Relaxed structures: MgZr3C

In MgZr3C, every Zr atom was replaced by Ti, Sn or Hf. Each began in the structure of MgZr3C, and the atoms and the lattice relaxed within its symmetry.

MgZr3C (Pm-3m), relaxed in PBEsol (GPAW):
{"group": "Pm-3m", "cell": {"a": 4.549}, "sites": [["C", "1b", 0.5, 0.5, 0.5], ["Mg", "1a", 0, 0, 0], ["Zr", "3c", 0, 0.5, 0.5]]}

MgZr3C (Pm-3m), relaxed in WC (Quantum ESPRESSO):
{"group": "Pm-3m", "cell": {"a": 4.561}, "sites": [["C", "1b", 0.5, 0.5, 0.5], ["Mg", "1a", 0, 0, 0], ["Zr", "3c", 0, 0.5, 0.5]]}

MgZr3C (Pm-3m), relaxed in MS-PBEl (VASP):
{"group": "Pm-3m", "cell": {"a": 4.6}, "sites": [["C", "1b", 0.5, 0.5, 0.5], ["Mg", "1a", 0, 0, 0], ["Zr", "3c", 0, 0.5, 0.5]]}

MgTi3C (Pm-3m), relaxed in PBEsol (GPAW):
{"group": "Pm-3m", "cell": {"a": 4.218}, "sites": [["C", "1b", 0.5, 0.5, 0.5], ["Mg", "1a", 0, 0, 0], ["Ti", "3c", 0, 0.5, 0.5]]}

MgTi3C (Pm-3m), relaxed in WC (Quantum ESPRESSO):
{"group": "Pm-3m", "cell": {"a": 4.222}, "sites": [["C", "1b", 0.5, 0.5, 0.5], ["Mg", "1a", 0, 0, 0], ["Ti", "3c", 0, 0.5, 0.5]]}

MgTi3C (Pm-3m), relaxed in MS-PBEl (VASP):
{"group": "Pm-3m", "cell": {"a": 4.264}, "sites": [["C", "1b", 0.5, 0.5, 0.5], ["Mg", "1a", 0, 0, 0], ["Ti", "3c", 0, 0.5, 0.5]]}

MgSn3C (Pm-3m), unstable to distortion according to a learned potential, relaxed in PBEsol (GPAW):
{"group": "Pm-3m", "cell": {"a": 4.749}, "sites": [["C", "1b", 0.5, 0.5, 0.5], ["Mg", "1a", 0, 0, 0], ["Sn", "3c", 0, 0.5, 0.5]]}

MgSn3C (Pm-3m), unstable to distortion according to a learned potential, relaxed in WC (Quantum ESPRESSO):
{"group": "Pm-3m", "cell": {"a": 4.77}, "sites": [["C", "1b", 0.5, 0.5, 0.5], ["Mg", "1a", 0, 0, 0], ["Sn", "3c", 0, 0.5, 0.5]]}

MgSn3C (Pm-3m), unstable to distortion according to a learned potential, relaxed in MS-PBEl (VASP):
{"group": "Pm-3m", "cell": {"a": 4.781}, "sites": [["C", "1b", 0.5, 0.5, 0.5], ["Mg", "1a", 0, 0, 0], ["Sn", "3c", 0, 0.5, 0.5]]}

MgHf3C (Pm-3m), relaxed in PBEsol (GPAW) (doubtful: two programs disagree under PBEsol):
{"group": "Pm-3m", "cell": {"a": 4.5}, "sites": [["C", "1b", 0.5, 0.5, 0.5], ["Hf", "3c", 0, 0.5, 0.5], ["Mg", "1a", 0, 0, 0]]}

MgHf3C (Pm-3m), relaxed in WC (Quantum ESPRESSO):
{"group": "Pm-3m", "cell": {"a": 4.502}, "sites": [["C", "1b", 0.5, 0.5, 0.5], ["Hf", "3c", 0, 0.5, 0.5], ["Mg", "1a", 0, 0, 0]]}

MgHf3C (Pm-3m), relaxed in SCAN (VASP):
{"group": "Pm-3m", "cell": {"a": 4.489}, "sites": [["C", "1b", 0.5, 0.5, 0.5], ["Hf", "3c", 0, 0.5, 0.5], ["Mg", "1a", 0, 0, 0]]}

MgHf3C (Pm-3m), relaxed in MS-PBEl (VASP):
{"group": "Pm-3m", "cell": {"a": 4.515}, "sites": [["C", "1b", 0.5, 0.5, 0.5], ["Hf", "3c", 0, 0.5, 0.5], ["Mg", "1a", 0, 0, 0]]}

MgTi3C (Pm-3m), held on the lattice of MgZr3C, relaxed in r2SCAN (VASP):
{"group": "Pm-3m", "cell": {"a": 4.597}, "sites": [["C", "1b", 0.5, 0.5, 0.5], ["Mg", "1a", 0, 0, 0], ["Ti", "3c", 0, 0.5, 0.5]]}

MgTi3C (Pm-3m), held on the lattice of MgZr3C, relaxed in PBEsol (GPAW):
{"group": "Pm-3m", "cell": {"a": 4.549}, "sites": [["C", "1b", 0.5, 0.5, 0.5], ["Mg", "1a", 0, 0, 0], ["Ti", "3c", 0, 0.5, 0.5]]}

MgTi3C (Pm-3m), held on the lattice of MgZr3C, relaxed in WC (Quantum ESPRESSO):
{"group": "Pm-3m", "cell": {"a": 4.561}, "sites": [["C", "1b", 0.5, 0.5, 0.5], ["Mg", "1a", 0, 0, 0], ["Ti", "3c", 0, 0.5, 0.5]]}

MgTi3C (Pm-3m), held on the lattice of MgZr3C, relaxed in MS-PBEl (VASP):
{"group": "Pm-3m", "cell": {"a": 4.6}, "sites": [["C", "1b", 0.5, 0.5, 0.5], ["Mg", "1a", 0, 0, 0], ["Ti", "3c", 0, 0.5, 0.5]]}
